Relaxed structures: amorphous Zr83Al11La6 oxide

A learned potential made each cell by melting and quenching, and DFT then relaxed it at 0 K.

A cell of the glass, with its volume free (Al4La2O67Zr29), relaxed in r2SCAN+rVV10:
102
Lattice="10.6959 0 0 0 10.6959 0 0 0 10.6959" pbc="T T T"
Al 8.12 2.963 0.035
O 9.093 1.51 0.094
Zr 2.791 0.478 0.264
O 10.122 9.942 0.3
O 7.543 6.851 0.352
Al 3.573 8.247 0.543
Zr 6.014 10.091 1.083
O 2.988 6.45 1.204
O 4.587 0.942 1.33
Zr 0.822 5.945 1.291
O 5.217 8.098 1.261
O 2.533 9.365 1.428
La 5.223 3.378 1.475
O 7.976 9.053 1.617
O 7.637 3.567 1.657
O 10.38 4.287 1.69
Zr 9.115 0.169 1.803
O 7.194 0.845 2.059
O 2.247 1.214 2.166
Zr 6.756 7.081 2.155
O 0.387 7.712 2.223
Al 8.828 4.573 2.456
O 8.761 6.311 2.583
O 5.478 5.657 2.734
Al 1.682 8.728 2.884
O 9.423 1.788 2.991
O 3.445 3.79 3.052
O 5.344 9.865 3.114
O 1.45 5.487 3.224
Zr 3.464 5.892 3.217
La 0.974 2.904 3.299
O 10.196 9.805 3.273
Zr 3.775 0.593 3.395
O 3.124 7.843 3.597
Zr 7.592 2.075 3.822
O 5.427 2.19 3.78
Zr 9.591 7.782 3.783
O 7.394 8.001 3.962
O 2.045 10.052 4.049
O 8.283 4.074 4.058
O 0.874 7.868 4.831
O 7.327 0.29 4.91
O 2.831 1.8 4.882
Zr 6.157 9.276 4.886
Zr 4.185 3.357 4.983
Zr 0.225 10.324 5.143
O 0.373 4.086 5.24
O 10.602 1.516 5.262
O 3.244 5.305 5.317
O 5.726 4.655 5.443
O 9.435 6.426 5.384
O 4.278 10.367 5.353
Zr 2.993 8.63 5.532
O 4.897 7.745 5.612
O 9.34 9.178 5.637
Zr 7.762 4.741 5.926
Zr 1.005 5.902 5.887
O 7.781 2.546 6
O 7.101 6.545 6.651
O 1.559 9.851 6.658
O 4.495 2.384 6.751
Zr 10.469 2.884 6.823
Zr 4.891 6.024 6.75
Zr 7.617 0.708 6.919
O 2.543 7.206 6.938
Zr 3.216 0.777 7.002
Zr 8.826 7.745 6.962
O 7.001 9.285 6.98
O 9.19 4.532 7.304
O 1.504 1.848 7.466
O 1.103 4.545 7.569
O 0.073 6.903 7.576
O 9.411 1.044 7.721
O 3.76 9.559 7.669
O 6.325 4.409 7.926
O 6.02 0.79 8.1
O 3.765 4.692 8.099
Zr 1.414 8.506 8.362
O 5.269 7.096 8.606
O 9.964 9.137 8.57
Zr 5.544 9.263 8.567
Zr 5.149 2.829 8.701
O 8.461 6.998 8.807
O 3.508 1.474 8.986
O 10.522 3.049 8.993
Zr 10.258 5.245 8.982
Zr 1.945 3.135 9.092
Zr 6.946 5.754 9.375
Zr 10.477 0.661 9.472
O 1.581 10.184 9.464
O 2.73 7.632 9.734
Zr 3.591 5.696 9.841
O 8.521 4.496 9.935
O 7.062 9.508 9.954
O 1.493 4.991 10.122
O 6.488 2.599 10.156
O 3.682 3.523 10.329
O 4.397 9.729 10.312
Zr 8.916 8.338 10.401
O 1.286 1.77 10.483
O 10.383 6.818 10.466
O 5.402 5.347 10.624

A cell of the glass, with its volume free (Al4La2O67Zr29), relaxed in r2SCAN+rVV10:
102
Lattice="10.8313 0 0 0 10.8313 0 0 0 10.8313" pbc="T T T"
O 6.742 8.858 0.03
O 8.466 6.77 0.065
O 7.096 2.919 0.275
Zr 10.462 5.609 0.396
Zr 3.631 6.354 0.505
O 5.16 0.652 0.56
Zr 0.905 2.003 0.621
O 5.698 6.044 0.635
O 1.14 10.74 0.65
O 8.033 0.162 0.699
O 1.596 6.078 1.087
Al 7.051 7.359 1.139
O 9.871 3.823 1.268
Zr 8.511 2.046 1.367
Zr 5.19 2.547 1.497
Zr 6.41 10.124 1.782
O 0.491 8.619 1.919
O 3.968 4.275 1.976
O 5.638 8.13 2.134
O 1.345 3.139 2.23
Al 0.427 10.358 2.209
O 10.209 0.954 2.252
O 8.112 8.745 2.373
O 10.271 6.175 2.459
O 3.613 6.703 2.64
O 6.903 1.291 2.668
O 6.44 3.757 2.686
O 7.438 6.282 2.721
O 4.031 1.847 3.04
Zr 1.495 7.014 2.963
Zr 5.472 5.466 3.062
Zr 10.558 4.209 3.268
O 9.023 2.824 3.416
O 5.188 10.13 3.499
Zr 2.885 3.345 3.62
Zr 8.831 7.424 3.606
Zr 4.49 8.271 3.845
O 1.086 10.812 3.769
O 2.469 8.519 4.034
O 1.534 5.251 4.074
Zr 7.132 2.719 4.306
Zr 10.147 1.21 4.42
O 4.46 4.321 4.563
O 9.567 9.958 4.594
O 0.622 2.837 4.681
O 5.488 6.71 4.727
O 0.196 7.5 4.663
O 9.794 5.204 4.927
Zr 0.862 9.411 5.22
La 4.359 0.286 5.344
O 7.22 4.409 5.414
O 7.83 7.778 5.433
O 3.053 2.326 5.534
O 8.472 1.669 5.566
O 5.782 2.113 5.727
O 4.699 8.729 6.006
Zr 0.805 5.907 6.087
O 0.317 0.76 6.219
Zr 8.415 9.554 6.286
O 2.387 10.04 6.314
O 6.728 10.585 6.283
Zr 4.461 3.571 6.549
Zr 1.394 2.562 6.725
O 2.431 4.733 6.735
Zr 8.718 4.835 6.654
Zr 5.984 7.178 6.681
O 10.437 9.129 6.928
O 10.756 3.967 7.114
O 2.136 7.224 7.115
O 4.933 5.409 7.187
O 10.028 6.444 7.229
Zr 7.176 1.498 7.319
Al 3.333 6.048 7.839
O 7.491 6.042 7.825
Zr 3.308 9.043 7.802
O 8.838 0.265 7.939
O 8.309 3.197 7.946
O 3.129 2.787 8.136
O 5.681 2.777 8.122
O 7.766 8.574 8.109
O 4.176 10.825 8.09
Zr 0.02 10.638 8.188
O 4.544 7.485 8.271
O 0.673 1.747 8.479
Zr 9.158 7.212 8.905
O 1.669 9.646 8.942
Zr 10.089 3.185 9.032
O 6.566 0.616 9.082
Zr 4.631 1.362 9.46
O 9.402 5.02 9.475
O 3.194 5.356 9.51
La 6.573 4.592 9.637
O 9.899 9.381 9.7
Al 2.81 3.573 9.756
Zr 7.89 10.082 9.752
O 0.192 7.089 9.887
O 0.975 3.851 10.175
O 4.598 3.334 10.422
O 9.847 1.797 10.484
O 2.676 1.916 10.57
Zr 1.11 8.747 10.673
O 3.023 8.129 10.777

A cell of the glass, with its volume free (Al4La2O67Zr29), relaxed in r2SCAN+rVV10:
102
Lattice="10.7942 0 0 0 10.7942 0 0 0 10.7942" pbc="T T T"
O 10.747 9.096 0.128
O 5.445 0.306 0.173
O 9.427 3.93 0.364
Zr 7.521 2.786 0.521
O 8.012 8.985 0.523
O 9.089 1.306 0.635
O 1.326 3.363 0.602
O 4.79 8.442 0.748
O 2.757 5.405 0.911
O 5.346 5.974 0.935
Al 10.594 2.417 0.973
O 3.193 1.731 1.131
Zr 6.766 7.487 1.361
Zr 9.452 10.157 1.357
O 0.589 0.78 1.472
O 0.335 5.718 1.817
Zr 3.701 6.95 1.805
O 7.277 4.286 1.91
O 1.936 7.98 1.928
Zr 1.899 10.064 1.877
Zr 4.932 1.019 2.022
Zr 2.821 3.671 2.094
O 6.927 1.608 2.155
Zr 9.206 4.98 2.236
O 8.753 7.098 2.424
O 9.958 3.029 2.603
O 4.689 2.95 2.738
O 0.072 9.373 2.773
O 3.674 10.361 2.837
O 6.403 8.832 2.997
Zr 0.286 7.256 3.143
O 3.818 5.31 3.176
O 8.582 10.402 3.245
O 6.475 6.349 3.343
Zr 5.82 4.445 3.573
O 1.718 3.449 3.681
O 3.874 7.732 3.778
Zr 7.617 1.364 4.08
O 9.972 5.223 4.095
O 5.672 0.561 4.275
Zr 7.753 7.73 4.273
Zr 4.908 9.317 4.372
Zr 10.719 3.241 4.546
O 7.237 3.341 4.549
O 9.607 1.473 4.706
O 1.436 6.72 4.682
O 9.795 8.033 4.68
Zr 10.151 10.231 4.667
O 1.305 10.414 4.996
Zr 3.371 6.142 5.071
O 4.706 4.506 5.463
O 6.491 8.731 5.637
O 7.764 6.387 5.788
O 3.911 10.243 6.001
O 0.976 2.2 6.122
O 7.24 1.207 6.218
O 3.593 2.059 6.238
O 9.137 9.937 6.294
O 9.996 4.041 6.415
O 4.436 7.249 6.443
Zr 2.155 0.565 6.488
Zr 5.234 0.912 6.486
La 10.247 6.438 6.522
O 2.566 5.439 6.907
La 7.617 3.673 7.006
Zr 6.512 7.209 7.224
Zr 3.9 3.819 7.352
Zr 7.962 10.593 7.694
O 5.958 5.268 7.752
O 9.27 1.839 7.899
O 5.523 2.569 7.873
Zr 0.217 2.918 7.892
O 8.604 6.264 8.223
O 10.613 8.147 8.192
O 7.554 8.636 8.239
O 5.849 10.628 8.183
O 1.339 0.169 8.305
Zr 3.441 6.838 8.303
O 2.246 2.915 8.513
O 3.107 8.902 8.484
O 10.689 4.655 8.941
O 3.886 0.922 9.13
O 5.235 7.479 9.056
O 3.905 4.984 9.163
Zr 1.172 9.098 9.273
O 9.265 10.28 9.254
Al 5.608 1.532 9.47
O 7.623 4.1 9.488
Al 9.264 1.202 9.589
O 7.436 1.439 9.556
O 1.863 7.005 9.637
Zr 8.993 8.069 9.612
Al 9.005 5.224 9.684
Zr 4.56 9.596 9.801
O 0.098 1.897 9.862
Zr 5.838 5.15 9.91
Zr 2.207 1.525 10.084
O 7.517 6.49 10.496
O 9.999 6.495 10.511
O 5.589 3.052 10.606
Zr 0.964 5.434 10.64
O 2.544 10.129 10.734

A cell of the glass, with its volume free (Al4La2O67Zr29), relaxed in r2SCAN+rVV10:
102
Lattice="10.8256 0 0 0 10.8256 0 0 0 10.8256" pbc="T T T"
O 5.653 8.207 0.075
O 0.396 9.731 0.251
Zr 5.304 1.969 0.432
Zr 1.097 3.287 0.426
O 3.162 2.781 0.53
O 8.33 9.187 0.466
La 3.891 5.169 0.704
Zr 10.195 7.962 0.75
Zr 4.386 9.674 0.872
O 6.328 10.756 0.89
O 7.263 2.675 1.145
Zr 7.208 7.376 1.101
O 9.372 0.848 1.156
O 10.006 3.837 1.25
O 3.364 7.232 1.341
O 6.256 5.658 1.526
O 1.272 1.73 1.786
Zr 0.393 10.809 1.995
O 4.958 3.265 2.116
O 1.674 4.365 2.134
O 0.627 7.04 2.058
O 4.186 0.693 2.179
O 8.935 6.786 2.241
Zr 7.945 10.562 2.189
O 2.136 9.769 2.393
Zr 6.811 4.04 2.517
O 9.733 9.351 2.562
Zr 3.035 2.399 2.724
O 7.152 8.637 2.847
Zr 10.65 5.005 2.861
Zr 2.432 7.758 2.929
O 4.486 8.993 2.881
O 8.054 1.091 3.613
O 8.471 4.004 3.733
Al 3.706 10.447 3.697
O 0.076 0.668 3.958
Zr 9.012 7.949 4.07
O 3.327 3.81 4.175
O 4.347 6.813 4.218
O 2.685 0.976 4.296
O 0.123 3.516 4.259
O 5.93 4.386 4.351
O 1.837 6.503 4.454
Zr 5.818 8.291 4.493
Zr 9.459 2.076 4.639
O 9.945 6.155 4.606
Al 4.383 5.091 4.688
O 7.246 6.703 4.794
O 2.579 9.123 4.916
O 5.16 10.317 4.861
O 10.433 9.101 5.145
O 7.727 9.117 5.343
Zr 7.605 4.767 5.488
Zr 1.112 10.632 5.47
La 1.869 3.589 5.983
Zr 2.848 7.287 5.987
O 8.155 2.741 6.063
O 9.944 0.727 6.256
Al 10.337 6.213 6.301
O 3.857 5.422 6.362
O 4.859 8.232 6.569
O 1.741 1.337 6.835
Zr 9.093 9.666 6.758
O 1.15 5.877 6.852
Zr 5.346 10.449 6.873
O 6.309 4.122 7.032
O 8.958 5.221 7.003
O 9.581 7.609 6.978
O 10.67 3.152 7.167
O 7.358 0.226 7.272
O 5.127 1.609 7.441
O 0.39 9.976 7.629
Zr 7.076 2.26 7.748
O 3.47 10.387 7.713
O 2.473 7.876 7.957
Zr 0.036 1.326 8.122
O 3.103 3.413 8.07
Zr 4.76 4.627 8.209
Al 9.773 4.093 8.326
O 6.331 6.59 8.501
Zr 8.376 6.814 8.536
Zr 3.323 1.391 8.57
O 8.396 8.86 8.588
O 5.842 9.602 8.732
Zr 4.658 7.97 8.778
Zr 1.443 6.204 8.92
O 8.246 3.512 8.974
O 10.302 5.619 8.958
O 9.196 0.701 9.202
O 3.79 6.103 9.247
Zr 1.525 9.481 9.279
O 1.541 0.789 9.472
O 10.612 2.885 9.665
Zr 7.48 10.283 9.724
O 6.916 1.477 9.777
O 0.563 7.709 9.848
O 5.241 3.569 9.857
O 3.306 8.985 10.122
O 4.238 0.589 10.242
O 1.788 4.921 10.355
O 8.615 6.829 10.537
Zr 8.797 2.336 10.666

A cell of the glass, with its volume free (Al3La3O67Zr29), relaxed in r2SCAN+rVV10:
102
Lattice="10.9793 0 0 0 10.9793 0 0 0 10.9793" pbc="T T T"
Al 4.293 1.156 0.054
Zr 10.754 6.71 0.113
O 6.348 7.568 0.165
O 10.885 8.782 0.286
O 5.349 5.038 0.459
Zr 3.105 4.587 0.551
O 10.03 5.019 0.792
O 1.683 6.188 0.763
Zr 6.344 3.299 0.999
O 8.584 10.068 1.135
O 8.888 7.285 1.201
O 3.833 10.963 1.211
O 0.753 0.704 1.49
Zr 5.412 6.643 1.738
O 3.995 8.056 1.684
O 7.504 1.394 1.897
O 7.807 4.047 2.044
Zr 10.774 9.968 1.977
O 2.088 3.467 2.077
O 1.712 9.1 2.082
O 10.257 2.829 2.227
O 4.876 3.193 2.368
O 3.639 5.63 2.489
Zr 8.973 5.728 2.507
Zr 2.074 7.145 2.464
Al 7.887 10.776 2.643
O 0.112 6.601 2.864
Zr 0.919 2.057 3.032
O 6.917 6.545 2.97
La 4.274 9.929 3.157
O 9.439 0.313 3.334
Zr 8.656 2.521 3.442
O 6.816 9.618 3.382
Zr 3.673 3.94 3.81
O 10.405 9.101 3.824
O 1.316 0.181 4.073
O 8.611 4.309 4.289
O 8.983 6.879 4.366
O 2.043 7.622 4.432
O 4.369 0.751 4.608
O 2.255 2.667 4.648
Zr 7.064 7.918 4.605
O 7.373 1.43 4.661
O 5.031 8.03 4.65
O 10.431 2.186 4.766
Zr 10.977 7.403 4.956
O 5.1 3.398 5.147
Zr 10.461 10.793 5.18
O 3.83 5.516 5.272
O 10.825 5.18 5.384
Al 8.953 5.447 5.541
Zr 2.527 0.81 5.599
Zr 5.826 1.591 5.796
Zr 3.436 7.51 5.869
O 7.097 6.046 5.97
O 0.206 9.122 6.199
O 7.727 8.641 6.343
O 3.227 9.717 6.289
Zr 10.864 3.437 6.433
O 0.785 0.947 6.661
Zr 5.329 4.808 6.713
O 9.258 0.07 6.767
O 9.822 7.025 6.79
O 1.703 7.023 6.976
O 8.977 4.564 7.134
O 5.902 10.803 7.057
O 3.674 1.411 7.196
O 6.425 3.039 7.199
O 1.525 3.863 7.45
O 4.393 6.672 7.502
Zr 8.048 6.761 7.756
Zr 7.723 10.134 7.839
Zr 4.177 10.356 7.954
O 9.997 2.528 8.126
O 3.958 4.165 8.069
Zr 0.084 8.202 8.086
Zr 8.037 3.137 8.419
Zr 2.356 5.615 8.378
Zr 10.686 0.431 8.492
O 7.792 1.138 8.612
O 6.584 5.474 8.562
O 6.969 8.142 8.697
Zr 2.801 2.527 8.803
O 9.476 9.479 8.802
O 1.146 9.836 8.762
O 4.218 8.787 9.204
O 0.926 6.836 9.346
O 1.165 1.597 9.361
Zr 5.296 6.959 9.416
O 9.276 7.011 9.509
O 3.599 0.479 9.565
O 1.779 4.212 9.95
O 3.569 6.133 10.016
O 7.108 10.144 9.959
O 9.863 0.828 10.349
O 8.075 3.067 10.443
Zr 8.184 8.483 10.643
Zr 7.894 0.815 10.748
O 3.654 2.768 10.727
La 2.444 9.489 10.801
O 5.943 1.599 10.868
La 10.797 2.923 10.892
